Relaxed structures: Al0.25Ga0.75N/Al0.0625Ga0.9375N on GaN(10−10)

Each layer is strained to the substrate's lattice, and an alloy is one quasirandom cell.

A superlattice of the two layers (Al10Ga54N64), relaxed in r2SCAN:
128
Lattice="10.362 0 0 0 6.364 0 0 0 21.8848" pbc="T T T"
N 0.668 1.555 0.928
Ga 3.882 1.584 0.921
N 5.844 1.628 0.938
Ga 9.064 1.593 0.909
N 0.669 4.81 0.93
Ga 3.882 4.78 0.924
Ga 9.064 4.772 0.913
N 5.846 4.738 0.95
Al 1.298 0.001 1.817
Ga 6.462 0.006 1.834
N 8.413 0.001 1.811
Ga 1.29 3.181 1.811
N 3.24 3.182 1.816
Al 6.469 3.178 1.829
N 8.372 3.182 1.805
N 3.209 0.001 1.863
N 0.664 0.003 3.599
Al 3.878 0.004 3.636
Ga 9.065 0.007 3.636
N 5.871 3.144 3.628
N 0.639 3.179 3.639
Ga 3.902 3.178 3.639
Ga 9.042 3.175 3.634
N 5.784 0.04 3.666
Ga 1.301 1.59 4.54
N 3.262 1.559 4.521
Al 6.454 1.585 4.546
N 8.361 1.586 4.537
Ga 1.299 4.774 4.536
N 3.269 4.805 4.516
Ga 6.461 4.78 4.538
N 8.42 4.778 4.536
N 5.861 1.558 6.348
N 0.662 1.627 6.383
Ga 3.891 1.594 6.364
Ga 9.054 1.589 6.358
N 0.671 4.737 6.384
Ga 3.881 4.769 6.365
N 5.841 4.807 6.385
Ga 9.065 4.775 6.365
Ga 1.289 0.001 7.265
N 3.24 0.002 7.263
Al 6.468 0.001 7.259
N 8.372 0 7.258
Al 1.297 3.181 7.269
N 3.211 3.179 7.299
Ga 6.463 3.182 7.269
N 8.414 3.182 7.265
N 0.664 3.184 9.052
Al 3.878 3.184 9.075
N 5.785 3.218 9.104
Ga 9.065 3.188 9.089
N 5.871 6.328 9.056
N 0.638 6.361 9.093
Ga 3.903 6.361 9.084
Ga 9.041 6.358 9.086
Ga 1.3 1.592 9.991
N 3.267 1.625 9.958
Ga 6.461 1.594 9.976
N 8.42 1.596 9.992
N 3.26 4.737 9.96
Ga 1.302 4.771 9.992
Al 6.454 4.77 9.974
N 8.361 4.767 9.991
N 0.677 1.556 11.84
Ga 3.873 1.589 11.81
N 5.826 1.586 11.813
Ga 9.075 1.589 11.819
N 0.667 4.808 11.837
Ga 3.884 4.775 11.805
N 5.844 4.778 11.763
Ga 9.064 4.775 11.808
Ga 1.292 3.184 12.729
N 3.245 3.185 12.723
Ga 6.473 3.187 12.71
N 8.43 3.182 12.724
Al 1.289 6.362 12.727
N 3.19 6.36 12.712
Ga 6.475 6.359 12.714
N 8.425 6.363 12.726
N 0.675 -0.001 14.519
Ga 3.875 6.363 14.543
N 5.829 6.361 14.548
N 0.652 3.182 14.561
Ga 3.886 3.183 14.556
N 5.839 3.185 14.55
Ga 9.064 3.182 14.559
Ga 9.076 6.363 14.554
Ga 1.294 1.59 15.472
N 3.246 1.59 15.467
Ga 6.473 1.589 15.467
N 8.43 1.587 15.472
Ga 1.293 4.774 15.473
N 3.246 4.774 15.469
Ga 6.474 4.775 15.472
N 8.43 4.776 15.473
N 0.674 1.626 17.325
Ga 3.876 1.596 17.307
N 5.83 1.592 17.306
Ga 9.075 1.593 17.305
N 0.674 4.738 17.326
Ga 3.875 4.767 17.307
N 5.83 4.772 17.308
Ga 9.076 4.771 17.306
Ga 1.294 0 18.217
N 3.246 0 18.219
Ga 6.474 0 18.224
N 8.43 0 18.214
Al 1.291 3.182 18.218
N 3.189 3.182 18.218
Ga 6.475 3.182 18.222
N 8.425 3.182 18.215
N 0.653 0 20.05
Ga 9.064 0 20.049
N 0.675 3.182 20.009
Ga 3.874 3.182 20.047
Ga 9.076 3.183 20.044
Ga 3.886 0 20.053
N 5.828 3.183 20.053
N 5.84 6.363 20.066
Ga 1.292 1.592 20.963
N 3.247 1.589 20.97
Ga 6.474 1.597 20.977
N 8.43 1.594 20.959
Ga 1.293 4.772 20.964
N 3.248 4.775 20.971
Ga 6.473 4.767 20.983
N 8.431 4.77 20.961
